Relaxed surfaces of BiNbO4 (I41/a)

Miller indices refer to the conventional cell with roughly a = 5.3 Å, c = 11.9 Å. A slab's termination, or an adsorbate's site, needn't be the most stable one. Unless it was free, the lattice is the bulk crystal's, which may come from another functional.

A (001) slab (6 Bi, 6 Nb and 24 O atoms), relaxed in r2SCAN+rVV10 with the first 16 atoms held:
36
Lattice="5.3062 0 0 0 5.3062 0 0 0 30.866" pbc="T T F"
O 1.362 3.064 12.207
O 3.944 4.895 12.207
O 1.362 0.411 13.025
O 3.944 2.242 13.025
Nb 2.653 1.327 14.024
Bi 0 3.98 14.024
O 3.569 0.035 15.024
O 1.737 2.618 15.024
O 0.916 0.035 15.842
O 4.391 2.618 15.842
Nb 0 1.327 16.842
Bi 2.653 3.98 16.842
O 4.015 0.411 17.841
O 1.291 2.242 17.841
O 4.015 3.064 18.659
O 1.291 4.895 18.659
O 4.178 3.031 7.51
O 1.128 4.928 7.51
Bi 2.653 1.327 8.447
Nb 0 3.98 8.541
O 4.236 0.048 9.434
O 1.07 2.605 9.434
O 3.627 2.704 10.206
O 1.679 5.255 10.206
Bi 0 1.327 11.203
Nb 2.653 3.98 11.203
Bi 2.653 1.327 19.663
Nb 0 3.98 19.663
O 0.974 2.704 20.66
O 4.332 5.255 20.66
O 1.583 0.048 21.432
O 3.723 2.605 21.432
Nb 2.653 3.98 22.325
Bi 0 1.327 22.419
O 1.525 3.031 23.356
O 3.781 4.928 23.356
